Relaxed structures from a DFT study of these cases:
- bis(ethylbenzene)molybdenum adsorbed on a full inhibitor layer of acetic acid (bound by AcOH → C2H3O2* + ½ H2; 7.4 per nm²) on bare W(110)
- the reaction [C2H3O2]* + Mo(PhEt)2 → [C2H3O2]Mo(PhEt)* + PhEt (Mo(PhEt)2 = bis(ethylbenzene)molybdenum) at a full inhibitor layer of acetic acid (bound by AcOH → C2H3O2* + ½ H2; 7.4 per nm²) on bare W(110)
- the reaction Mo(PhEt)2 → C16H19Mo* + H* (by C-H scission; Mo(PhEt)2 = bis(ethylbenzene)molybdenum) at a full inhibitor layer of acetic acid (bound by AcOH → C2H3O2* + ½ H2; 7.4 per nm²) on bare W(110)
- bis(ethylbenzene)molybdenum adsorbed on a full inhibitor layer of acetic acid (bound by AcOH → C2H3O2* + ½ H2; 7.4 per nm²), less one molecule per cell, on bare W(110)
- the reaction Mo(PhEt)2 → C16H19Mo* + H* (by C-H scission; Mo(PhEt)2 = bis(ethylbenzene)molybdenum) at a full inhibitor layer of acetic acid (bound by AcOH → C2H3O2* + ½ H2; 7.4 per nm²), less one molecule per cell, on bare W(110)
- the reaction [C2H3O2]* + Mo(PhEt)2 → [C2H3O2]Mo(PhEt)* + PhEt (Mo(PhEt)2 = bis(ethylbenzene)molybdenum) at a full inhibitor layer of acetic acid (bound by AcOH → C2H3O2* + ½ H2; 7.4 per nm²), less one molecule per cell, on bare W(110)

They can include metastable forms and reference structures, such as a clean host or a free molecule. Learned potentials proposed many of the starting structures, and made any amorphous part.

A slab (C38H53MoO22W84), relaxed in r2SCAN+rVV10 with the first 42 atoms held:
198
Lattice="12.9382 0 0 -5.9863 11.47 0 0 0 32.5" pbc="T T F"
W 3.862 0.273 6
W 11.586 0.819 6
W 6.373 1.365 6
W 1.159 1.912 6
W 8.883 2.458 6
W 3.669 3.004 6
W -1.545 3.55 6
W 6.179 4.096 6
W 0.965 4.643 6
W 8.69 5.189 6
W 3.476 5.735 6
W -1.738 6.281 6
W 5.986 6.827 6
W 0.772 7.374 6
W 8.497 7.92 6
W 3.283 8.466 6
W -1.931 9.012 6
W 5.793 9.558 6
W 0.579 10.104 6
W -4.635 10.651 6
W 3.09 11.197 6
W 0 0 8.235
W 7.724 0.546 8.235
W 2.51 1.092 8.235
W 10.235 1.639 8.235
W 5.021 2.185 8.235
W -0.193 2.731 8.235
W 7.531 3.277 8.235
W 2.317 3.823 8.235
W 10.042 4.37 8.235
W 4.828 4.916 8.235
W -0.386 5.462 8.235
W 7.338 6.008 8.235
W 2.124 6.554 8.235
W -3.09 7.101 8.235
W 4.635 7.647 8.235
W -0.579 8.193 8.235
W 7.145 8.739 8.235
W 1.931 9.285 8.235
W -3.283 9.832 8.235
W 4.441 10.378 8.235
W -0.772 10.924 8.235
W -1.553 3.553 10.45
W -1.928 9.012 10.45
W 3.856 0.274 10.466
W 11.587 0.814 10.457
W 6.37 1.364 10.48
W 1.159 1.917 10.459
W 8.881 2.455 10.458
W 3.673 3.013 10.469
W 6.171 4.092 10.478
W 0.974 4.64 10.464
W 8.68 5.192 10.457
W 3.483 5.731 10.471
W -1.729 6.286 10.456
W 5.977 6.824 10.473
W 0.777 7.37 10.477
W 8.501 7.92 10.455
W 3.282 8.463 10.467
W 5.796 9.564 10.471
W 0.578 10.106 10.461
W -4.628 10.652 10.46
W 3.089 11.195 10.454
W -0.215 2.735 12.631
W 10.038 4.369 12.637
W 7.156 8.763 12.647
W 12.923 0.024 12.661
W 7.728 0.521 12.679
W 2.527 1.082 12.669
W 10.195 1.659 12.662
W 5.024 2.179 12.688
W 7.514 3.269 12.667
W 2.293 3.833 12.691
W -0.399 5.475 12.656
W 7.36 5.98 12.658
W 2.141 6.543 12.682
W -3.096 7.121 12.655
W 4.667 7.653 12.672
W -0.582 8.185 12.682
W 1.969 9.258 12.66
W -3.29 9.829 12.681
W 4.44 10.405 12.674
W -0.754 10.889 12.656
W 4.813 4.927 12.782
O 12.705 0.016 14.734
O 2.522 0.831 14.747
O 10.148 1.946 14.739
O -0.124 2.845 14.703
O 7.337 3.115 14.737
O 1.943 3.652 14.736
O 9.978 4.165 14.708
O -0.435 5.682 14.727
O 7.643 6.063 14.709
O -3.273 6.981 14.713
O 6.977 8.692 14.709
O 2.052 9.017 14.729
O -3.274 10.079 14.743
O 4.643 10.675 14.749
O -0.541 10.892 14.721
O 7.513 0.253 14.762
O 5.289 2.237 14.767
O 4.844 4.995 14.761
O 2.248 6.8 14.769
O -0.624 7.902 14.76
O 4.914 7.86 14.756
C 10.005 3.059 15.321
C 0.903 3.242 15.324
C 8.648 6.522 15.318
C -0.595 6.778 15.34
C 2.262 7.931 15.344
C 5.939 8.323 15.339
C -3.348 11.189 15.343
C 0.532 11.18 15.33
C 5.635 11.21 15.329
C 6.337 2.643 15.355
C 4.859 5.038 16.059
H 3.591 3.34 16.322
H 2.837 4.892 16.59
O 5.714 5.62 16.72
C 11.515 0.119 16.772
H 11.638 1.197 16.827
C 6.43 2.545 16.845
C 9.839 3.106 16.807
C 0.85 3.214 16.822
C 3.749 4.322 16.763
C 8.66 6.558 16.812
C -0.743 6.71 16.827
C 2.561 7.99 16.807
C 5.936 8.489 16.821
H 0.409 9.737 16.846
C 0.597 10.808 16.778
C -3.31 11.197 16.838
H 9.005 3.766 17.043
H 7.279 1.914 17.107
H -0.083 2.766 17.149
H -1.442 5.913 17.073
H 3.289 7.222 17.057
H 8.86 7.582 17.134
H 2.947 8.974 17.06
H 6.846 8.989 17.143
H 5.065 9.065 17.12
H 3.294 0.557 17.186
H 9.654 2.118 17.218
H 1.69 2.648 17.223
H 0.915 4.229 17.216
H 9.477 5.939 17.18
H 7.713 6.203 17.203
H -1.093 7.658 17.231
H -2.926 10.251 17.215
H 1.57 11.043 17.204
H 4.559 11.311 17.178
H -4.323 11.355 17.218
H 5.516 2.126 17.258
H 6.602 3.537 17.263
H 10.738 3.527 17.265
H 0.214 6.444 17.282
H 5.864 7.508 17.282
H -0.192 11.313 17.336
H 1.665 7.819 17.405
H 6.325 11.133 17.358
H 3.967 4.265 17.829
H 4.479 6.454 18.729
H 2.238 5.407 19.102
H 7.067 4.73 19.222
H 5.238 3.037 19.375
H 5.092 9.551 19.382
H 9.349 3.736 19.612
H 8.1 2.488 19.691
C 3.991 6.546 19.694
H 6.477 7.445 19.653
C 2.73 5.933 19.913
H 6.711 9.902 20.001
C 8.48 3.391 20.174
C 7.397 4.471 20.234
C 5.765 9.405 20.229
C 5.176 3.26 20.433
C 5.972 7.914 20.503
H 3.286 2.229 20.712
H 7.809 5.384 20.674
C 4.666 7.213 20.749
C 6.209 4.028 21.039
H 5.32 9.901 21.095
C 4.069 2.805 21.191
H 8.809 3.117 21.179
C 2.129 5.986 21.194
Mo 4.217 5.073 21.405
H 1.175 5.503 21.367
H 6.623 7.787 21.373
C 4.055 7.251 22.032
C 2.794 6.646 22.255
C 6.107 4.324 22.423
C 3.973 3.121 22.567
H 6.882 4.919 22.895
H 4.571 7.742 22.851
H 3.119 2.79 23.144
C 4.994 3.886 23.185
H 2.348 6.671 23.242
H 4.925 4.135 24.236

A slab (C38H53MoO22W84), relaxed in r2SCAN+rVV10 with the first 42 atoms held:
198
Lattice="12.9382 0 0 -5.9863 11.47 0 0 0 32.5" pbc="T T F"
W 3.862 0.273 6
W 11.586 0.819 6
W 6.373 1.365 6
W 1.159 1.912 6
W 8.883 2.458 6
W 3.669 3.004 6
W -1.545 3.55 6
W 6.179 4.096 6
W 0.965 4.643 6
W 8.69 5.189 6
W 3.476 5.735 6
W -1.738 6.281 6
W 5.986 6.827 6
W 0.772 7.374 6
W 8.497 7.92 6
W 3.283 8.466 6
W -1.931 9.012 6
W 5.793 9.558 6
W 0.579 10.104 6
W -4.635 10.651 6
W 3.09 11.197 6
W 0 0 8.235
W 7.724 0.546 8.235
W 2.51 1.092 8.235
W 10.235 1.639 8.235
W 5.021 2.185 8.235
W -0.193 2.731 8.235
W 7.531 3.277 8.235
W 2.317 3.823 8.235
W 10.042 4.37 8.235
W 4.828 4.916 8.235
W -0.386 5.462 8.235
W 7.338 6.008 8.235
W 2.124 6.554 8.235
W -3.09 7.101 8.235
W 4.635 7.647 8.235
W -0.579 8.193 8.235
W 7.145 8.739 8.235
W 1.931 9.285 8.235
W -3.283 9.832 8.235
W 4.441 10.378 8.235
W -0.772 10.924 8.235
W -1.554 3.553 10.45
W -1.928 9.011 10.449
W 3.856 0.274 10.465
W 11.586 0.813 10.457
W 6.37 1.364 10.48
W 1.158 1.917 10.459
W 8.881 2.455 10.458
W 3.673 3.013 10.469
W 6.171 4.093 10.477
W 0.974 4.64 10.464
W 8.68 5.192 10.457
W 3.483 5.731 10.47
W -1.729 6.286 10.455
W 5.977 6.824 10.474
W 0.777 7.37 10.477
W 8.5 7.92 10.455
W 3.282 8.463 10.467
W 5.796 9.564 10.473
W 0.578 10.106 10.461
W -4.628 10.652 10.46
W 3.089 11.195 10.454
W -0.217 2.734 12.63
W 10.038 4.368 12.638
W 12.923 0.024 12.661
W 7.727 0.522 12.68
W 2.527 1.079 12.669
W 10.194 1.659 12.662
W 5.023 2.18 12.689
W 7.514 3.269 12.667
W 2.294 3.832 12.689
W -0.398 5.474 12.655
W 7.362 5.983 12.659
W 2.142 6.543 12.682
W -3.095 7.12 12.653
W 4.667 7.655 12.674
W -0.581 8.185 12.681
W 7.154 8.763 12.653
W 1.969 9.259 12.66
W -3.29 9.827 12.678
W 4.44 10.405 12.676
W -0.754 10.889 12.655
W 4.814 4.929 12.779
O 12.707 0.016 14.733
O 2.525 0.822 14.748
O 10.146 1.945 14.741
O -0.129 2.841 14.702
O 7.334 3.12 14.734
O 1.944 3.63 14.728
O 9.979 4.164 14.711
O -0.431 5.681 14.724
O 7.649 6.068 14.707
O -3.266 6.981 14.709
O 6.97 8.691 14.719
O 2.051 9.02 14.728
O -3.272 10.069 14.738
O -0.545 10.896 14.72
O 7.509 0.257 14.764
O 5.284 2.248 14.769
O 4.868 5.008 14.751
O 2.25 6.803 14.773
O -0.621 7.902 14.759
O 4.91 7.856 14.763
O 4.645 10.676 14.753
C 10.005 3.058 15.324
C 0.905 3.223 15.321
C 8.655 6.524 15.316
C -0.589 6.778 15.339
C 2.264 7.935 15.344
C 5.933 8.318 15.349
C -3.343 11.178 15.341
C 0.525 11.187 15.331
C 5.639 11.209 15.33
C 6.332 2.656 15.355
C 4.863 5.069 16.051
H 3.577 3.405 16.359
H 2.805 4.964 16.448
C 3.704 4.42 16.731
O 5.741 5.601 16.721
C 11.527 0.116 16.774
H 11.645 1.195 16.829
C 6.427 2.569 16.845
C 9.845 3.101 16.812
C 0.874 3.172 16.816
C 8.673 6.563 16.809
C -0.726 6.706 16.826
C 2.562 8.011 16.808
C 5.93 8.475 16.836
C 0.581 10.826 16.782
C -3.296 11.177 16.835
H 0.385 9.757 16.858
H 2.961 8.997 17.036
H 7.25 1.907 17.107
H 9.024 3.772 17.056
H -1.432 5.916 17.075
H 3.28 7.241 17.083
H 8.886 7.586 17.127
H 5.08 9.082 17.135
H 3.293 0.546 17.187
H 9.649 2.112 17.216
H 1.692 2.555 17.188
H -0.072 2.764 17.157
H 1.006 4.168 17.238
H 9.489 5.939 17.171
H 7.727 6.217 17.209
H -1.06 7.655 17.241
H 6.856 8.943 17.16
H -2.892 10.237 17.204
H 1.553 11.059 17.212
H -4.31 11.31 17.223
H 4.574 11.304 17.188
H 5.501 2.189 17.27
H 10.754 3.506 17.267
H 6.639 3.556 17.254
H 0.231 6.425 17.271
H 5.821 7.496 17.298
H -0.208 11.341 17.331
H 1.656 7.872 17.401
H 6.344 11.133 17.352
H 3.847 4.439 17.81
H 2.055 5.684 18.637
H 3.531 2.388 18.725
H 4.368 6.255 19.2
H 1.309 1.454 19.386
H 5.483 3.768 19.39
H -0.155 4.77 19.376
H 3.234 8.501 19.499
H 6.267 1.36 19.561
C 1.823 5.613 19.694
C 3.271 2.302 19.775
H 4.971 8.591 19.821
H 7.557 2.506 19.941
C 2.011 1.775 20.148
C 0.574 5.091 20.112
C 4.101 6.632 20.192
C 4.028 8.161 20.167
C 6.587 2.127 20.269
C 5.556 3.255 20.353
C 2.804 6.019 20.638
C 4.2 2.749 20.754
H 4.899 6.317 20.871
Mo 2.223 3.848 21.081
H 5.888 4.002 21.081
H 6.718 1.646 21.24
H 3.815 8.557 21.162
C 1.662 1.685 21.518
C 0.287 4.971 21.493
H 0.693 1.298 21.808
H -0.661 4.558 21.819
C 2.497 5.899 22.021
C 3.841 2.639 22.124
C 1.249 5.381 22.448
C 2.583 2.113 22.507
H 3.237 6.198 22.756
H 4.537 2.981 22.883
H 1.038 5.286 23.507
H 2.32 2.049 23.556

A slab (C22H33O22W84), relaxed in r2SCAN+rVV10 with the first 42 atoms held:
161
Lattice="12.9382 0 0 -5.9863 11.47 0 0 0 25" pbc="T T F"
W 3.862 0.273 6
W 11.586 0.819 6
W 6.373 1.365 6
W 1.159 1.912 6
W 8.883 2.458 6
W 3.669 3.004 6
W -1.545 3.55 6
W 6.179 4.096 6
W 0.965 4.643 6
W 8.69 5.189 6
W 3.476 5.735 6
W -1.738 6.281 6
W 5.986 6.827 6
W 0.772 7.374 6
W 8.497 7.92 6
W 3.283 8.466 6
W -1.931 9.012 6
W 5.793 9.558 6
W 0.579 10.104 6
W -4.635 10.651 6
W 3.09 11.197 6
W 0 0 8.235
W 7.724 0.546 8.235
W 2.51 1.092 8.235
W 10.235 1.639 8.235
W 5.021 2.185 8.235
W -0.193 2.731 8.235
W 7.531 3.277 8.235
W 2.317 3.823 8.235
W 10.042 4.37 8.235
W 4.828 4.916 8.235
W -0.386 5.462 8.235
W 7.338 6.008 8.235
W 2.124 6.554 8.235
W -3.09 7.101 8.235
W 4.635 7.647 8.235
W -0.579 8.193 8.235
W 7.145 8.739 8.235
W 1.931 9.285 8.235
W -3.283 9.832 8.235
W 4.441 10.378 8.235
W -0.772 10.924 8.235
W -1.553 3.553 10.45
W -1.928 9.011 10.449
W 3.857 0.275 10.465
W 11.586 0.814 10.457
W 6.37 1.365 10.481
W 1.159 1.918 10.459
W 8.881 2.455 10.458
W 3.673 3.013 10.47
W 6.171 4.092 10.478
W 0.974 4.64 10.464
W 8.68 5.192 10.457
W 3.483 5.731 10.471
W -1.729 6.286 10.454
W 5.977 6.824 10.473
W 0.777 7.371 10.477
W 8.5 7.92 10.454
W 3.282 8.463 10.467
W 5.796 9.563 10.472
W 0.578 10.106 10.461
W -4.628 10.652 10.459
W 3.089 11.195 10.454
W -0.215 2.735 12.631
W 10.037 4.368 12.637
W 12.923 0.024 12.659
W 7.728 0.522 12.679
W 2.527 1.08 12.668
W 10.195 1.659 12.661
W 5.023 2.18 12.691
W 7.512 3.269 12.671
W 2.293 3.832 12.691
W -0.399 5.474 12.654
W 7.36 5.982 12.658
W 2.142 6.543 12.682
W -3.095 7.12 12.652
W 4.668 7.654 12.674
W -0.58 8.185 12.681
W 7.155 8.763 12.652
W 1.97 9.258 12.662
W -3.29 9.827 12.678
W 4.44 10.405 12.674
W -0.754 10.889 12.654
W 4.812 4.929 12.784
O 12.708 0.016 14.73
O 2.524 0.825 14.745
O 10.149 1.946 14.739
O -0.12 2.844 14.702
O 7.329 3.119 14.74
O 1.952 3.639 14.736
O 9.977 4.165 14.709
O -0.432 5.68 14.723
O 7.651 6.068 14.704
O -3.264 6.983 14.707
O 6.97 8.691 14.716
O 2.056 9.017 14.733
O -3.272 10.073 14.739
O 4.646 10.677 14.749
O -0.543 10.895 14.719
O 7.511 0.256 14.762
O 5.281 2.245 14.773
O 4.824 4.992 14.753
O 2.251 6.801 14.773
O -0.62 7.901 14.759
O 4.91 7.857 14.762
C 10.005 3.059 15.322
C 0.911 3.229 15.324
C 8.656 6.525 15.314
C -0.589 6.776 15.338
C 2.267 7.931 15.347
C 5.934 8.318 15.348
C -3.341 11.182 15.34
C 0.529 11.185 15.329
C 5.639 11.21 15.327
C 6.327 2.656 15.362
C 4.851 5.072 16.054
H 3.569 3.416 16.418
H 2.802 4.979 16.51
O 5.748 5.61 16.689
C 11.525 0.119 16.769
H 11.644 1.198 16.823
C 9.841 3.103 16.809
C 0.868 3.179 16.82
C 3.706 4.434 16.774
C 8.673 6.564 16.806
C -0.727 6.703 16.825
C 2.559 8 16.814
C 5.932 8.477 16.833
C 0.589 10.82 16.778
C -3.293 11.186 16.834
C 6.417 2.572 16.854
H 0.391 9.751 16.85
H 9.018 3.771 17.05
H 7.244 1.914 17.118
H -0.084 2.772 17.147
H -1.437 5.915 17.073
H 3.27 7.225 17.09
H 8.885 7.587 17.124
H 2.958 8.983 17.051
H 5.084 9.086 17.132
H 3.299 0.555 17.181
H 9.646 2.113 17.212
H 1.679 2.557 17.198
H 0.995 4.176 17.239
H 9.488 5.94 17.17
H 7.727 6.217 17.206
H -1.06 7.653 17.238
H 6.859 8.946 17.154
H -2.891 10.245 17.203
H 1.564 11.049 17.203
H -4.306 11.323 17.223
H 4.571 11.309 17.18
H 5.492 2.191 17.278
H 10.748 3.509 17.266
H 6.625 3.561 17.261
H 0.229 6.418 17.268
H 5.825 7.5 17.297
H 6.341 11.137 17.35
H -0.195 11.335 17.332
H 1.648 7.86 17.398
H 3.884 4.468 17.848

A slab (C38H53MoO22W84), relaxed in r2SCAN+rVV10 with the first 42 atoms held:
198
Lattice="12.9382 0 0 -5.9863 11.47 0 0 0 32.5" pbc="T T F"
W 3.862 0.273 6
W 11.586 0.819 6
W 6.373 1.365 6
W 1.159 1.912 6
W 8.883 2.458 6
W 3.669 3.004 6
W -1.545 3.55 6
W 6.179 4.096 6
W 0.965 4.643 6
W 8.69 5.189 6
W 3.476 5.735 6
W -1.738 6.281 6
W 5.986 6.827 6
W 0.772 7.374 6
W 8.497 7.92 6
W 3.283 8.466 6
W -1.931 9.012 6
W 5.793 9.558 6
W 0.579 10.104 6
W -4.635 10.651 6
W 3.09 11.197 6
W 0 0 8.235
W 7.724 0.546 8.235
W 2.51 1.092 8.235
W 10.235 1.639 8.235
W 5.021 2.185 8.235
W -0.193 2.731 8.235
W 7.531 3.277 8.235
W 2.317 3.823 8.235
W 10.042 4.37 8.235
W 4.828 4.916 8.235
W -0.386 5.462 8.235
W 7.338 6.008 8.235
W 2.124 6.554 8.235
W -3.09 7.101 8.235
W 4.635 7.647 8.235
W -0.579 8.193 8.235
W 7.145 8.739 8.235
W 1.931 9.285 8.235
W -3.283 9.832 8.235
W 4.441 10.378 8.235
W -0.772 10.924 8.235
W -1.554 3.553 10.447
W -1.929 9.012 10.449
W 3.856 0.275 10.465
W 11.587 0.813 10.455
W 6.369 1.364 10.48
W 1.159 1.918 10.459
W 8.879 2.455 10.455
W 3.673 3.013 10.471
W 6.168 4.094 10.486
W 0.975 4.641 10.464
W 8.678 5.193 10.455
W 3.487 5.728 10.478
W -1.729 6.286 10.453
W 5.979 6.824 10.477
W 0.778 7.369 10.475
W 8.5 7.921 10.454
W 3.283 8.46 10.467
W 5.796 9.563 10.473
W 0.578 10.105 10.459
W -4.628 10.653 10.46
W 3.089 11.193 10.453
W -0.22 2.734 12.625
W 10.037 4.371 12.632
W -3.099 7.122 12.647
W 12.922 0.025 12.66
W 7.73 0.515 12.675
W 2.527 1.087 12.668
W 10.193 1.657 12.654
W 5.026 2.177 12.689
W 7.52 3.27 12.664
W 2.293 3.837 12.697
W -0.402 5.477 12.652
W 7.359 5.982 12.663
W 2.143 6.537 12.683
W 4.669 7.648 12.678
W -0.582 8.185 12.678
W 7.154 8.763 12.652
W 1.971 9.254 12.657
W -3.292 9.832 12.681
W 4.442 10.405 12.675
W -0.754 10.888 12.653
W 4.821 4.922 12.791
O 12.708 0.024 14.73
O 2.529 0.842 14.749
O 10.151 1.945 14.724
O -0.154 2.847 14.698
O 7.363 3.096 14.729
O 1.894 3.692 14.733
O 9.987 4.167 14.699
O -0.445 5.685 14.726
O 7.626 6.076 14.734
O -3.282 6.993 14.703
O 6.967 8.698 14.718
O 2.052 9.002 14.722
O -3.275 10.088 14.744
O -0.54 10.875 14.717
O 7.517 0.228 14.759
O 5.322 2.205 14.755
O 2.242 6.784 14.764
O -0.628 7.906 14.756
O 4.906 7.859 14.759
O 4.647 10.682 14.753
O 4.969 5.027 14.87
C 6.376 2.593 15.343
C 10.018 3.058 15.308
C 0.859 3.272 15.321
C 8.637 6.557 15.317
C -0.607 6.782 15.338
C 2.26 7.916 15.335
C 5.926 8.329 15.345
C 0.537 11.149 15.325
C -3.339 11.198 15.344
C 5.638 11.222 15.329
H 3.621 3.131 16.063
C 4.853 4.885 16.123
C 3.786 4.007 16.681
H 2.878 4.606 16.655
C 11.527 0.144 16.769
H 11.681 1.219 16.819
C 6.496 2.434 16.821
C 9.86 3.101 16.791
C 0.8 3.257 16.819
C 8.659 6.64 16.805
C -0.773 6.718 16.823
C 2.569 7.971 16.793
C 5.903 8.509 16.825
H 0.428 9.678 16.812
C 0.606 10.753 16.766
C -3.285 11.207 16.839
H 7.359 1.812 17.049
H 9.013 3.745 17.018
O 5.588 5.486 16.979
H 3.313 7.212 17.028
H 2.942 8.961 17.045
H -0.167 2.886 17.145
H -1.508 5.949 17.059
H -3.927 7.628 17.106
H 5.082 9.168 17.094
H 3.289 0.59 17.181
H 5.6 1.992 17.245
H 9.693 2.116 17.211
H 1.588 2.617 17.219
H 10.748 3.546 17.248
H 0.95 4.26 17.219
H 9.366 5.907 17.189
H 7.671 6.437 17.206
H -1.093 7.678 17.224
H 6.845 8.928 17.168
H -2.859 10.276 17.208
H 1.571 10.992 17.205
H -4.299 11.319 17.231
H 4.564 11.366 17.182
H 6.666 3.409 17.276
H 0.166 6.416 17.291
H 5.71 7.558 17.318
H -0.19 11.238 17.331
H 1.68 7.782 17.396
H 6.327 11.141 17.356
H 4.013 3.752 17.717
H 7.848 4.527 18.489
H 2.563 5.879 18.762
H 3.849 8.027 19.057
Mo 5.479 5.559 19.156
H 10.171 5.041 19.274
C 3.359 5.948 19.495
C 8.103 4.42 19.555
H 9.06 6.352 19.652
C 4.087 7.158 19.657
H 6.155 2.586 19.809
C 7.137 2.133 19.931
C 8.265 2.956 19.864
C 9.295 5.311 19.869
H 10.411 2.983 20.029
C 7.257 0.767 20.14
C 9.518 2.371 20.054
H 3.252 3.841 20.074
H 7.22 4.796 20.138
H 6.368 0.148 20.183
C 3.756 4.79 20.229
C 8.514 0.19 20.297
C 9.641 1.001 20.262
H 10.626 0.568 20.401
H 2.625 10.593 20.461
C 5.185 7.222 20.569
H 5.759 8.138 20.642
H 9.57 5.238 20.923
C 4.823 4.883 21.17
H 7.985 7.497 21.341
C 5.536 6.096 21.364
H 5.144 3.994 21.703
H 7.25 5.223 22.298
C 7.551 7.359 22.333
C 6.647 6.135 22.386
H 7.002 8.268 22.585
H 8.369 7.261 23.047
H 6.189 6.08 23.381

A slab (C30H43MoO22W84), relaxed in r2SCAN+rVV10 with the first 42 atoms held:
180
Lattice="12.9382 0 0 -5.9863 11.47 0 0 0 32.5" pbc="T T F"
W 3.862 0.273 6
W 11.586 0.819 6
W 6.373 1.365 6
W 1.159 1.912 6
W 8.883 2.458 6
W 3.669 3.004 6
W -1.545 3.55 6
W 6.179 4.096 6
W 0.965 4.643 6
W 8.69 5.189 6
W 3.476 5.735 6
W -1.738 6.281 6
W 5.986 6.827 6
W 0.772 7.374 6
W 8.497 7.92 6
W 3.283 8.466 6
W -1.931 9.012 6
W 5.793 9.558 6
W 0.579 10.104 6
W -4.635 10.651 6
W 3.09 11.197 6
W 0 0 8.235
W 7.724 0.546 8.235
W 2.51 1.092 8.235
W 10.235 1.639 8.235
W 5.021 2.185 8.235
W -0.193 2.731 8.235
W 7.531 3.277 8.235
W 2.317 3.823 8.235
W 10.042 4.37 8.235
W 4.828 4.916 8.235
W -0.386 5.462 8.235
W 7.338 6.008 8.235
W 2.124 6.554 8.235
W -3.09 7.101 8.235
W 4.635 7.647 8.235
W -0.579 8.193 8.235
W 7.145 8.739 8.235
W 1.931 9.285 8.235
W -3.283 9.832 8.235
W 4.441 10.378 8.235
W -0.772 10.924 8.235
W -1.555 3.552 10.449
W -1.926 9.012 10.449
W 3.856 0.275 10.466
W 11.586 0.813 10.457
W 6.369 1.364 10.481
W 1.158 1.917 10.459
W 8.879 2.455 10.458
W 3.671 3.011 10.468
W 6.171 4.092 10.478
W 0.973 4.64 10.464
W 8.68 5.191 10.458
W 3.483 5.732 10.474
W -1.728 6.286 10.454
W 5.978 6.827 10.474
W 0.779 7.37 10.479
W 8.501 7.92 10.452
W 3.284 8.463 10.47
W 5.796 9.564 10.472
W 0.579 10.106 10.461
W -4.628 10.653 10.461
W 3.089 11.194 10.454
W -0.219 2.733 12.628
W 10.038 4.365 12.637
W -3.094 7.122 12.644
W 7.16 8.758 12.644
W 12.922 0.023 12.661
W 7.727 0.524 12.68
W 2.527 1.083 12.671
W 10.192 1.657 12.66
W 5.018 2.18 12.691
W 7.509 3.271 12.668
W 2.287 3.829 12.694
W 4.811 4.927 12.744
W -0.4 5.473 12.654
W 7.361 5.984 12.657
W 2.144 6.545 12.686
W 4.675 7.656 12.681
W -0.579 8.184 12.684
W 1.968 9.26 12.662
W -3.287 9.828 12.678
W 4.442 10.401 12.678
W -0.753 10.891 12.656
O 12.707 0.007 14.74
O 10.134 1.934 14.737
O -0.139 2.832 14.697
O 7.324 3.136 14.743
O 1.928 3.638 14.74
O 9.975 4.154 14.717
O -0.428 5.672 14.726
O 7.654 6.043 14.727
O -3.257 6.965 14.696
O 7.009 8.686 14.71
O 2.039 9.028 14.73
O -3.264 10.073 14.741
O -0.542 10.905 14.721
O 7.509 0.274 14.764
O 2.529 0.825 14.75
O 5.277 2.259 14.779
O 4.834 5.009 14.759
O 2.261 6.812 14.786
O 4.946 7.846 14.797
O -0.613 7.893 14.767
O 4.647 10.656 14.759
C 9.988 3.044 15.325
C 0.891 3.21 15.323
C 8.692 6.463 15.308
C -0.567 6.768 15.344
C 5.989 8.29 15.349
C -3.328 11.182 15.343
C 0.525 11.207 15.332
C 5.642 11.185 15.337
C 6.319 2.68 15.365
C 2.252 7.947 15.351
C 4.772 5.055 16.019
H 3.555 3.345 16.285
H 2.779 4.874 16.645
C 3.709 4.315 16.749
O 5.606 5.732 16.702
C 11.519 0.083 16.783
H 11.344 1.155 16.816
C 0.841 3.13 16.819
C 9.805 3.07 16.811
C 8.812 6.382 16.793
C -0.638 6.697 16.838
C 2.528 8.05 16.818
C 6.099 8.435 16.841
C 0.577 10.866 16.787
C -3.247 11.186 16.836
C 6.399 2.631 16.861
H 0.293 9.818 16.884
H 9.717 5.83 17.033
H 3.138 8.936 16.99
H 7.231 1.989 17.15
H -0.072 2.629 17.124
H 9 3.757 17.06
H -1.235 5.836 17.132
H 6.553 9.39 17.082
H 3.334 0.566 17.171
H 9.567 2.08 17.192
H 1.702 2.584 17.201
H 7.952 5.887 17.24
H 0.365 6.536 17.239
H 3.035 7.159 17.196
H 8.933 7.386 17.208
H 6.826 7.703 17.227
H -2.817 10.252 17.194
H 1.571 11.029 17.195
H 5.476 2.25 17.289
H 10.717 3.435 17.294
H 6.596 3.629 17.258
H 0.863 4.131 17.254
H -1.055 7.611 17.257
H 5.118 8.39 17.346
H 4.701 11.044 17.265
H -4.253 11.3 17.251
H 6.464 11.366 17.315
H -0.157 11.451 17.341
H 1.606 8.186 17.383
H 3.978 4.245 17.803
Mo 5.492 6.603 18.566
H 9.062 5.627 19.319
H 7.306 3.766 19.552
H 2.972 5.737 19.834
H 4.846 4.061 19.974
C 3.985 6.068 20.039
C 5.048 5.12 20.11
H 3.464 8.185 20.072
H 9.624 4.199 20.192
C 8.919 5.032 20.222
C 4.263 7.461 20.183
C 7.491 4.514 20.332
C 6.4 5.556 20.266
C 6.66 6.956 20.406
C 5.597 7.9 20.387
H 5.82 8.96 20.424
H 7.68 7.311 20.477
H 9.184 5.654 21.078
H 7.386 3.979 21.285
